Relaxed surfaces of Co3S4 (Fd-3m)

Miller indices refer to the conventional cell with roughly a = 9.4 Å. A slab's termination, or an adsorbate's site, needn't be the most stable one. Unless it was free, the lattice is the bulk crystal's, which may come from another functional.

A (100) slab (24 Co and 32 S atoms), relaxed in RPBE:
56
Lattice="9.455 0 0 0 9.455 0 0 0 23.475" pbc="T T F"
S 9.282 0.164 8.073
S 2.566 6.88 8.073
S 7.249 2.197 8.294
S 2.243 2.492 8.266
S 0.15 4.552 8.266
S 4.599 4.846 8.294
S 6.954 7.203 8.266
S 4.894 9.296 8.266
Co 0.021 2.354 8.428
Co 2.371 4.689 8.428
Co 4.756 7.074 8.428
Co 7.091 9.424 8.428
Co 1.196 8.249 8.974
Co 3.562 1.16 9.26
Co 8.285 5.883 9.26
S 4.808 2.405 10.541
Co 7.085 2.361 10.548
S 7.04 4.638 10.541
Co 4.763 4.682 10.548
S 0.088 7.141 10.454
S 2.305 9.357 10.454
S 7.153 0.086 10.592
S 9.359 2.292 10.592
S 2.488 4.751 10.592
S 4.694 6.957 10.592
Co 9.367 0.079 10.674
Co 2.481 6.965 10.674
Co 1.196 3.522 11.717
Co 5.924 8.249 11.717
S 4.632 0.024 12.842
S 2.426 2.23 12.842
Co 4.639 2.237 12.761
Co 7.208 4.806 12.761
S 9.422 4.813 12.842
S 7.216 7.019 12.842
Co 0.035 7.088 12.887
S 2.312 7.133 12.894
S 0.08 9.365 12.894
Co 2.357 9.41 12.887
S 7.032 2.413 12.981
S 4.815 4.63 12.981
Co 8.29 1.156 14.175
Co 3.558 5.888 14.175
Co 5.924 3.522 14.461
Co 2.364 2.347 15.006
Co 0.029 4.697 15.006
Co 7.099 7.081 15.006
Co 4.749 9.417 15.006
S 2.521 0.119 15.141
S 9.326 6.924 15.141
S 0.166 2.475 15.169
S 2.226 4.568 15.169
S 4.877 7.219 15.169
S 6.97 9.279 15.169
S 4.554 2.152 15.361
S 7.293 4.891 15.361

A (100) slab with F added as an adsorbate (24 Co, 1 F and 32 S atoms), relaxed in RPBE with the first 29 atoms held:
57
Lattice="9.455 0 0 0 9.455 0 0 0 23.475" pbc="T T F"
S 9.281 0.165 6.826
S 2.567 6.879 6.826
S 7.248 2.197 7.042
S 2.243 2.491 7.016
S 0.149 4.552 7.016
S 4.599 4.846 7.042
S 6.954 7.202 7.016
S 4.893 9.296 7.016
Co 0.021 2.355 7.179
Co 2.371 4.688 7.179
Co 4.757 7.074 7.179
Co 7.09 9.424 7.179
Co 1.196 8.249 7.723
Co 3.564 1.162 8.012
Co 8.284 5.881 8.012
S 0.088 7.14 9.201
S 2.305 9.358 9.201
S 7.152 0.087 9.343
S 9.358 2.293 9.343
S 4.808 2.406 9.296
Co 7.085 2.361 9.296
S 7.039 4.637 9.296
S 2.489 4.75 9.343
Co 4.763 4.683 9.296
S 4.696 6.956 9.343
Co 9.365 0.081 9.416
Co 2.483 6.963 9.416
Co 1.196 3.522 10.467
Co 5.924 8.249 10.467
Co 4.63 2.214 11.519
Co 7.227 4.784 11.527
S 4.638 0.013 11.566
S 2.42 2.233 11.597
S 9.425 4.829 11.576
Co 0.049 7.103 11.623
S 2.313 7.143 11.635
S 0.08 9.377 11.637
Co 2.361 9.414 11.64
S 7.016 2.425 11.731
S 4.781 4.644 11.702
S 7.197 7.04 11.726
Co 8.287 1.163 12.913
Co 3.563 5.902 12.926
Co 5.875 3.556 13.182
Co 0.016 4.724 13.739
Co 4.726 9.441 13.717
Co 2.347 2.366 13.754
S 9.327 6.941 13.839
S 2.498 0.138 13.894
S 0.153 2.491 13.913
S 2.215 4.589 13.932
S 4.806 7.267 13.946
S 6.932 9.371 13.933
S 7.284 4.899 14.004
Co 7.079 7.152 13.988
S 4.535 2.178 14.119
F 7.161 7.142 15.843

A (100) slab with F added as an adsorbate (24 Co, 1 F and 32 S atoms), relaxed in RPBE with the first 29 atoms held:
57
Lattice="9.455 0 0 0 9.455 0 0 0 23.475" pbc="T T F"
S 9.281 0.165 6.826
S 2.567 6.879 6.826
S 7.248 2.197 7.042
S 2.243 2.491 7.016
S 0.149 4.552 7.016
S 4.599 4.846 7.042
S 6.954 7.202 7.016
S 4.893 9.296 7.016
Co 0.021 2.355 7.179
Co 2.371 4.688 7.179
Co 4.757 7.074 7.179
Co 7.09 9.424 7.179
Co 1.196 8.249 7.723
Co 3.564 1.162 8.012
Co 8.284 5.881 8.012
S 0.088 7.14 9.201
S 2.305 9.358 9.201
S 7.152 0.087 9.343
S 9.358 2.293 9.343
S 4.808 2.406 9.296
Co 7.085 2.361 9.296
S 7.039 4.637 9.296
S 2.489 4.75 9.343
Co 4.763 4.683 9.296
S 4.696 6.956 9.343
Co 9.365 0.081 9.416
Co 2.483 6.963 9.416
Co 1.196 3.522 10.467
Co 5.924 8.249 10.467
S 2.441 2.217 11.528
Co 4.642 2.246 11.536
Co 7.199 4.805 11.537
S 7.228 7.005 11.527
S 4.624 0.02 11.615
S 7.053 2.393 11.603
S 9.425 4.823 11.615
Co 0.034 7.112 11.637
S 2.311 7.134 11.636
Co 2.336 9.412 11.632
S 0.055 9.39 11.664
S 4.893 4.555 11.904
Co 3.549 5.904 12.914
Co 8.265 1.187 13.036
Co 6.083 3.365 13.32
Co 2.449 2.345 13.654
Co 7.106 7.007 13.653
Co 0.06 4.678 13.79
Co 4.775 9.396 13.79
S 2.558 0.106 13.874
S 0.33 2.468 13.912
S 2.269 4.562 13.908
S 9.347 6.895 13.878
S 4.889 7.184 13.91
S 6.983 9.124 13.915
S 4.548 2.118 14.198
S 7.336 4.905 14.182
F 7.243 2.212 14.465
